Relaxed structures: amorphous La85Al9Si6 oxynitride with 6% N

A learned potential made each cell by melting and quenching, and DFT then relaxed it at 0 K.

A cell of the glass, with its volume free (Al4La34N4O55Si2), relaxed in r2SCAN+rVV10:
99
Lattice="11.7152 0 0 0 11.7152 0 0 0 11.7152" pbc="T T T"
O 6.817 6.372 0.001
O 11.266 3.198 0.254
La 0.167 5.514 0.321
O 0.737 9.477 0.298
La 11.024 11.443 0.265
O 6.634 10.946 0.44
La 5.753 8.527 0.633
O 2.402 6.265 0.916
O 4.283 3.701 0.98
O 7.428 3.848 1.065
O 9.232 1.08 1.223
O 4.661 0.687 1.356
La 9.954 8.172 1.562
La 2.472 1.743 1.795
O 7.725 8.556 2.141
La 2.06 8.826 2.149
La 6.089 2.462 2.309
La 7.462 5.792 2.306
O 5.288 6.807 2.315
O 10.356 10.305 2.322
O 10.054 5.102 2.363
O 4.293 9.376 2.417
La 8.1 11.058 2.443
O 0.236 7.131 2.457
La 10.508 2.686 2.621
La 3.797 5.211 2.724
O 2.021 11.156 2.86
O 0.751 1.948 3.521
O 3.888 2.438 3.547
O 5.975 4.411 3.535
La 4.237 11.434 3.897
O 9.511 0.9 3.994
O 6.465 10.517 4.036
Al 9.914 5.287 4.141
La 11.569 11.138 4.145
Al 0.598 6.937 4.21
La 5.592 8.34 4.193
O 2.354 6.571 4.349
O 8.591 6.444 4.42
N 6.945 1.625 4.51
N 9.375 3.503 4.602
O 0.513 8.719 4.605
Si 8.568 1.968 4.901
N 11.251 5.861 5.293
O 4.01 9.636 5.349
O 4.886 6.247 5.426
La 5.232 3.092 5.532
O 9.855 10.378 5.706
Al 3.199 6.001 5.846
O 3.849 1.076 5.923
La 1.697 2.171 5.852
O 7.336 8.489 6.121
La 7.566 10.848 6.052
La 9.893 8.085 6.197
O 0.898 11.539 6.226
La 7.016 6.056 6.293
N 2.89 4.259 6.379
O 8.904 1.497 6.502
La 2.012 9.345 6.505
O 7.482 3.871 6.742
La 9.936 3.989 6.849
O 2.771 7.037 7.235
O 11.545 2.422 7.432
O 0.13 8.286 7.614
La 10.663 11.691 7.636
La 0.703 6.089 7.941
O 9.63 6.226 7.852
La 4.274 0.393 8.077
O 5.182 2.686 8.129
O 6.66 11.692 8.051
La 7.406 2.263 8.371
O 6.242 6.264 8.442
O 9.35 9.685 8.427
O 3.245 9.926 8.458
O 2.489 1.841 8.65
La 3.367 4.029 8.622
La 4.698 7.913 8.798
O 1.079 4.373 9.571
O 0.208 11.009 9.583
O 9.453 1.163 9.661
La 0.535 2.19 9.784
O 7.901 4.163 9.834
La 8.144 6.655 9.76
La 11.141 8.736 9.861
La 7.84 10.608 9.92
O 6.589 8.671 10
O 3.924 5.94 10.105
O 1.215 7.068 10.17
O 4.606 11.543 10.521
La 2.414 10.54 10.582
La 5.742 4.47 11.046
Al 2.76 6.888 11.031
O 3.587 8.457 11.136
O 6.405 1.707 11.215
O 10.167 6.852 11.255
La 8.923 2.765 11.371
O 9.532 9.765 11.387
O 1.48 0.823 11.631
Si 5.541 0.396 11.708

A cell of the glass, with its volume free (Al3La34N3O57Si3), relaxed in r2SCAN+rVV10:
100
Lattice="11.7444 0 0 0 11.7444 0 0 0 11.7444" pbc="T T T"
O 8.681 6.719 0.118
N 11.101 0.605 0.362
O 10.469 9.359 0.438
La 7.551 4.237 0.528
O 6.074 8.299 0.46
La 4.647 6.326 0.661
O 2.87 8.352 0.735
O 7.721 10.839 0.73
O 0.512 3.99 0.753
O 4.504 11.346 0.833
O 8.208 1.969 1.539
O 2.821 4.98 1.49
La 8.449 8.655 1.517
La 5.153 1.855 1.555
La 0.582 8.578 1.728
La 10.452 2.708 1.786
O 1.556 10.801 1.895
Si 1.277 4.809 1.953
O 0.439 6.219 2.012
Al 0.035 11.742 1.985
O 5.708 4.208 2.143
La 4.323 9.418 2.129
O 9.219 4.694 2.428
O 0.689 1.487 2.717
O 4.77 7.251 2.974
O 10.677 11.014 3.12
O 3.267 2.223 3.225
La 8.319 0.261 3.257
O 9.985 7.969 3.251
N 1.177 4.07 3.485
O 6.992 9.914 3.515
Si 1.678 2.433 3.62
O 6.504 1.761 3.844
La 3.927 4.652 3.818
O 9.576 2.237 3.927
La 10.709 5.897 3.92
La 7.738 3.849 4.089
O 1.176 8.934 4.12
O 4.56 10.71 4.205
La 2.039 11.039 4.548
Al 5.387 7.127 4.606
O 6.746 6.036 4.713
Si 5.991 10.092 4.773
O 1.493 1.796 5.115
La 10.571 9.522 5.125
O 3.992 6.439 5.428
O 5.79 8.611 5.471
O 9.156 11.488 5.516
La 5.109 1.455 5.673
La 10.673 1.529 5.806
O 4.112 3.587 5.809
O 11.19 7.004 5.869
N 9.083 4.632 6.086
O 6.366 11.024 6.058
La 1.966 7.658 6.183
O 0.274 11.224 6.165
La 8.219 6.834 6.435
O 2.807 9.885 6.374
La 2.226 2.859 7.2
O 1.889 5.343 7.193
O 9.295 9.006 7.16
O 3.644 0.732 7.378
O 11.655 2.959 7.378
O 6.354 2.363 7.452
La 11.351 5.265 7.588
La 4.8 9.727 7.646
La 8.288 11.149 7.731
La 4.393 5.525 7.758
O 6.825 5.775 7.912
La 8.087 3.617 8.018
O 3.721 7.751 8.042
O 9.362 1.552 8.075
O 0.874 8.637 8.081
La 1.613 11.04 8.115
O 3.745 3.565 8.877
O 9.597 6.377 8.97
O 6.621 9.027 8.997
La 10.641 8.594 9.137
O 1.566 1.381 9.422
La 4.962 1.674 9.403
O 6.77 0.098 9.491
La 11.131 2.124 9.62
O 0.224 4.303 9.738
O 3.654 10.478 9.723
O 9.829 10.88 9.79
La 7.368 7.02 9.916
La 2.355 8.088 10.065
O 3.369 6.05 10.439
O 0.742 10.289 10.418
O 0.266 7.319 10.681
La 2.381 3.995 10.755
O 6.173 5.408 10.898
La 5.891 10.227 10.94
O 9.429 3.348 10.978
La 8.337 0.913 11.171
Al 10.935 10.76 11.191
O 6.384 2.305 11.254
La 10.709 5.623 11.29
La 2.358 0.051 11.495
O 3.523 2.087 11.559

A cell of the glass, with its volume free (Al4La34N4O55Si2), relaxed in r2SCAN+rVV10:
99
Lattice="11.6475 0 0 0 11.6475 0 0 0 11.6475" pbc="T T T"
La 10.039 3.959 0.178
O 3.411 4.314 0.429
La 7.437 1.305 0.55
O 0.646 2.65 0.8
O 2.037 7.492 0.896
La 4.263 6.747 0.97
O 10.367 8.209 1.042
La 4.042 1.923 1.203
O 6.071 3.114 1.163
O 5.467 11.526 1.378
La 2.988 10.16 1.505
La 1.395 5.079 1.585
O 7.852 9.277 1.727
O 0.681 10.312 1.767
N 8.871 2.865 1.887
La 8.567 6.805 1.884
O 10.699 5.398 2.041
La 9.991 10.462 1.964
O 6.243 6.062 2.147
O 4.92 8.71 2.214
Al 0.79 2.057 2.461
O 2.203 0.993 2.691
La 0.579 7.961 2.878
O 8.308 0.406 2.988
Si 9.279 1.782 3.104
La 6.867 3.921 3.104
O 3.325 5.923 3.059
N 10.909 1.31 3.267
La 6.479 10.363 3.289
O 1.244 3.554 3.391
O 4.919 2.336 3.706
O 2.157 9.264 3.965
O 10.629 9.287 3.965
La 10.624 4.315 4.229
O 8.541 5.634 4.167
La 0.895 11.213 4.196
La 3.482 4.044 4.34
La 5.314 7.214 4.284
O 8.725 2.551 4.523
O 7.357 8.656 4.591
O 11.552 6.465 4.705
O 5.589 5.004 4.922
O 5.055 10.187 5.26
La 9.38 7.657 5.381
La 4.844 0.889 5.59
O 2.667 0.187 5.737
O 3.554 7.081 6.02
La 9.26 0.879 6.21
O 11.385 11.554 6.307
O 11.631 3.67 6.37
La 7.534 4.608 6.397
La 2.966 9.432 6.434
La 1.391 6.066 6.46
O 6.99 0.273 6.623
O 3.235 3.984 6.697
O 6.641 7.087 6.826
La 6.689 9.535 6.93
O 5.699 2.911 7.014
O 9.426 5.825 7.121
La 1.294 1.447 7.281
O 9.02 8.843 7.336
O 8.816 2.78 7.417
O 1.109 8.151 7.485
Si 4.257 3.191 7.711
La 4.789 6.224 7.814
O 3.652 1.705 7.957
La 11.207 9.866 8.013
N 4.605 9.37 8.209
La 10.622 4.146 8.302
O 1.166 5.314 8.557
O 9.479 11.595 8.599
O 6.964 5.026 8.663
La 7.13 1.714 8.773
N 1.579 11.373 8.807
O 4.326 4.127 9.03
La 8.271 7.034 8.975
O 0.326 2.434 9.373
La 3.839 11.526 9.597
O 3.477 6.93 9.74
Al 4.455 8.392 9.731
O 10.414 7.104 9.892
La 2.125 3.777 10.13
La 1.169 7.247 10.079
Al 8.873 10.944 10.093
O 6.015 7.606 10.232
O 7.153 11.359 10.194
O 8.703 9.188 10.428
O 11.474 9.583 10.377
O 5.408 1.888 10.456
O 8.189 2.884 10.554
La 0.442 0.38 10.819
La 6.298 4.398 10.839
Al 10.238 8.487 10.977
O 0.589 5.158 11.109
O 4.06 9.423 11.1
O 9.6 0.025 11.534
O 2.719 0.408 11.523
O 8.293 5.639 11.577
La 6.468 9.529 11.604

A cell of the glass, with its volume free (Al3La34N3O57Si3), relaxed in r2SCAN+rVV10:
100
Lattice="11.942 0 0 0 11.942 0 0 0 11.942" pbc="T T T"
O 1.304 8.547 0.354
La 11.437 10.081 0.54
O 1.569 5.456 0.632
La 8.751 6.207 0.639
O 7.279 10.823 0.668
La 1.931 0.858 0.944
La 11.749 3.874 1.366
La 5.46 0.404 1.481
O 4.139 9.003 1.547
O 11.055 6.294 1.783
O 8.393 4.226 1.871
La 6.107 4.577 1.936
La 2.814 7.127 1.882
O 0.018 11.815 2.156
O 5.607 2.53 2.437
O 1.716 2.761 2.362
La 6.875 9.131 2.535
O 8.926 7.483 2.848
O 3.261 0.505 2.856
O 11.383 8.718 2.895
O 4.132 5.381 2.991
Si 10.569 7.303 2.965
O 5.701 10.873 3.321
O 8.389 10.563 3.548
O 11.196 3.361 3.572
La 3.661 2.975 3.828
La 3.443 10.326 3.829
La 8.898 3.107 3.909
O 2.708 7.987 4.046
La 0.64 1.369 4.063
La 10.551 10.708 4.053
O 7.081 4.706 4.439
O 10.865 6.636 4.436
O 6.317 7.744 4.487
O 10.434 0.953 4.945
La 7.122 11.779 5.022
O 1.274 10.719 5.087
O 5.065 1.455 5.248
La 8.15 6.512 5.202
O 1.752 2.934 5.268
La 4.306 6.498 5.256
La 0.676 8.237 5.347
La 11.868 4.687 5.495
O 7.895 1.902 5.748
O 10.519 9.233 5.787
O 9.627 4.114 5.876
O 4.34 4.224 5.891
N 4.352 10.767 6.05
O 1.785 6.21 6.231
Si 4.595 0.451 6.422
La 6.411 3.51 6.669
O 8.216 10.962 6.954
La 9.978 1.926 7.076
O 3.37 1.07 7.287
O 7.122 5.763 7.336
La 1.837 11.081 7.365
O 5.901 0.473 7.487
La 2.665 3.367 7.468
O 0.24 3.465 7.522
O 4.345 7.55 7.477
O 0.866 8.983 7.657
La 5.339 9.55 7.793
La 10.322 9.924 7.864
O 11.65 0.141 7.951
O 10.923 6.032 8.039
Al 7.453 11.909 8.204
La 2.153 7.002 8.402
O 8.809 8.451 8.688
O 8.553 1.141 8.841
Al 11.57 4.571 8.754
O 5.643 3.113 8.942
O 3.438 5.042 8.906
La 8.795 6.204 8.907
O 3.654 10.505 9.023
O 10.288 3.38 9.232
O 6.815 10.96 9.536
La 5.323 6.195 9.621
La 4.484 0.838 9.662
O 2.606 2.138 9.66
O 0.94 5.194 9.737
La 11.769 1.062 10.137
O 3.56 7.532 10.364
O 7.963 3.812 10.517
Al 6.274 3.284 10.568
Si 9.586 3.634 10.723
La 8.077 9.225 10.787
O 10.105 11.162 10.759
N 7.26 7.076 10.868
La 2.668 4.073 10.971
La 8.281 0.605 11.194
N 10.263 5.088 11.211
O 1.061 11.3 11.196
O 6.168 1.698 11.332
La 3.156 9.65 11.311
La 0.042 6.765 11.363
O 5.243 4.438 11.462
O 9.942 2.292 11.59
O 0.828 2.557 11.67
O 10.067 8.214 11.739
O 3.898 11.905 11.814

A cell of the glass, with its volume free (Al4La34N4O55Si2), relaxed in r2SCAN+rVV10:
99
Lattice="11.6904 0 0 0 11.6904 0 0 0 11.6904" pbc="T T T"
O 7.087 8.006 0.019
La 11.333 4.311 0.186
O 0.618 6.775 0.25
N 5.607 10.266 0.387
O 6.979 4.936 0.671
O 9.829 8.533 0.653
O 2.389 4.827 0.903
La 8.343 10.324 0.884
O 0.557 2.041 1.035
O 1.449 10.255 1.296
O 3.385 1.653 1.49
O 7.899 2.259 1.483
La 5.573 0.936 1.581
La 4.635 5.545 1.59
Al 1.686 6.341 1.592
O 10.246 11.265 1.78
La 8.159 7.022 1.964
Al 7.302 3.831 2.069
O 3.02 7.315 2.217
O 10.707 3.859 2.368
La 11.313 9.008 2.499
La 10.026 1.703 2.705
La 1.645 3.359 2.709
O 5.701 3.352 2.668
O 7.655 9.197 2.717
La 2.065 0.274 2.828
O 0.891 5.655 3.014
O 5.985 6.774 3.133
O 8.148 4.85 3.228
La 5.213 8.954 3.509
O 9.953 7.21 3.583
O 5.852 11.271 3.657
O 3.547 4.601 3.794
N 0.585 1.705 4.217
Al 4.761 3.368 4.161
La 10.334 5.078 4.312
O 1.067 8.455 4.262
O 3.703 1.974 4.429
O 10.423 10.092 4.373
O 2.999 10.695 4.414
O 8.964 1.095 4.695
La 2.394 6.458 4.683
La 8.005 10.534 4.75
La 6.963 5.959 5.275
Al 2.121 9.45 5.251
O 6.495 8.654 5.445
O 3.487 8.326 5.488
O 5.775 3.757 5.551
La 4.666 0.152 5.797
La 11.127 0.255 5.763
O 0.308 6.213 5.918
La 10.756 8.34 5.887
O 8.736 4.296 6.034
La 2.129 2.669 6.231
O 8.786 6.991 6.431
La 7.838 2.169 6.501
O 0.984 9.891 6.518
O 6.807 11.608 6.553
O 9.262 9.881 6.95
O 0.196 4.022 7.19
O 1.044 1.099 7.252
Si 0.87 5.531 7.336
O 9.856 1.414 7.428
N 2.578 5.493 7.382
O 4.037 1.932 7.548
O 5.818 6.478 7.55
O 3.904 10.493 7.569
La 7.444 8.513 7.675
La 3.956 8.108 7.821
La 4.953 4.117 7.887
La 9.308 5.293 8.122
O 0.063 6.326 8.558
La 1.769 10.867 8.614
O 7.337 1.348 8.846
La 9.098 11.392 8.84
La 11.387 2.46 8.938
O 7.207 4.345 8.923
O 8.742 7.205 9.316
La 5.371 11.658 9.33
N 5.524 8.73 9.522
O 2.285 8.458 9.576
O 11.158 10.176 9.732
O 1.16 1.093 9.968
O 4.229 4.359 10.02
La 2.42 5.852 10.107
O 1.203 3.852 10.246
O 9.867 4.035 10.178
La 6.331 6.259 10.219
O 7.6 10.182 10.219
La 10.86 7.986 10.261
O 3.322 11.321 10.373
O 9.77 1.101 10.607
La 7.772 2.708 10.615
La 3.005 2.26 10.915
Si 6.335 9.249 10.902
O 5.501 1.664 11.066
O 4.242 6.832 11.349
La 11.672 0.001 11.591
La 3.336 9.204 11.555

A cell of the glass, with its volume free (Al4La33N3O55Si2), relaxed in r2SCAN+rVV10:
97
Lattice="11.6353 0 0 0 11.6353 0 0 0 11.6353" pbc="T T T"
O 2.245 3.183 0.1
La 4.367 2.246 0.152
O 7.954 11.054 0.199
La 9.078 2.514 0.257
La 11.366 9.407 0.291
La 7.182 8.828 0.424
Al 6.76 0.508 0.862
La 0.993 1.094 0.868
La 1.92 6.323 0.941
La 6.464 5.22 0.984
O 4.236 6.767 1.068
La 3.59 9.77 1.057
O 0.144 4.486 1.248
La 9.918 6.32 1.236
O 5.232 11.584 1.461
O 7.836 6.974 1.689
O 0.269 7.605 1.796
O 10.556 1.604 1.917
O 8.708 4.099 1.95
O 9.534 9.194 1.92
O 7.711 1.323 2.067
O 5.245 3.314 2.156
O 0.486 10.766 2.346
O 5.984 8.932 2.556
La 9.434 11.368 2.686
O 1.766 2.108 2.825
La 11.162 3.316 3.309
O 2.215 5.583 3.289
La 4.42 7.139 3.375
O 3.264 9.468 3.522
La 7.348 3.025 3.62
O 6.242 5.778 3.744
O 9.977 6.83 3.831
La 3.719 3.239 3.906
La 7.86 7.904 3.902
La 11.514 8.644 3.856
La 5.297 10.683 4.011
La 1.802 0.129 4.24
O 4.028 0.98 4.369
O 8.281 0.856 4.741
O 9.768 10.041 4.685
O 9.357 3.731 4.889
Si 1.883 5.638 4.9
O 0.062 1.597 5.085
O 0.899 4.335 5.249
O 5.624 3.236 5.363
O 1.095 6.986 5.354
O 7.15 9.985 5.367
O 3.382 5.534 5.53
O 5.124 7.866 5.484
Al 8.579 10.961 5.588
O 1.062 10.059 5.66
La 9.918 5.785 5.946
Al 0.863 2.754 6.132
La 5.964 5.543 6.127
O 7.95 6.994 6.12
La 2.898 8.653 6.173
O 4.263 10.517 6.329
O 2.504 2.354 6.56
La 8.915 2.238 6.712
La 4.774 1.221 6.843
O 9.125 11.453 7.177
La 6.264 8.971 7.286
La 11.473 10.996 7.486
O 6.855 1.709 7.623
O 11.498 2.771 7.565
O 8.164 4.457 7.649
O 10.64 6.017 8.103
O 11.047 8.86 8.069
O 5.877 6.633 8.238
O 3.138 8.355 8.458
O 1.723 0.104 8.581
O 5.792 10.872 8.594
O 8.134 9.006 8.938
La 1.97 2.295 9.002
La 8.171 6.533 9.149
O 4.199 1.893 9.166
La 10.385 4.011 9.219
La 0.715 7.214 9.151
La 6.662 3.318 9.289
O 8.861 2.144 9.376
Al 9.85 9.065 9.373
La 3.647 10.59 9.364
La 7.913 11.592 9.363
O 10.303 10.668 9.947
La 4.5 6.922 10.127
N 1.005 5.212 10.4
N 10.165 7.752 10.664
O 5.148 4.36 10.822
O 8.447 4.641 10.759
N 11.47 2.595 10.875
O 6.653 6.909 10.865
O 4.892 9.154 10.956
O 6.651 1.706 11.172
O 1.869 8.368 11.257
Si 0.761 3.889 11.44
O 2.843 0.027 11.485
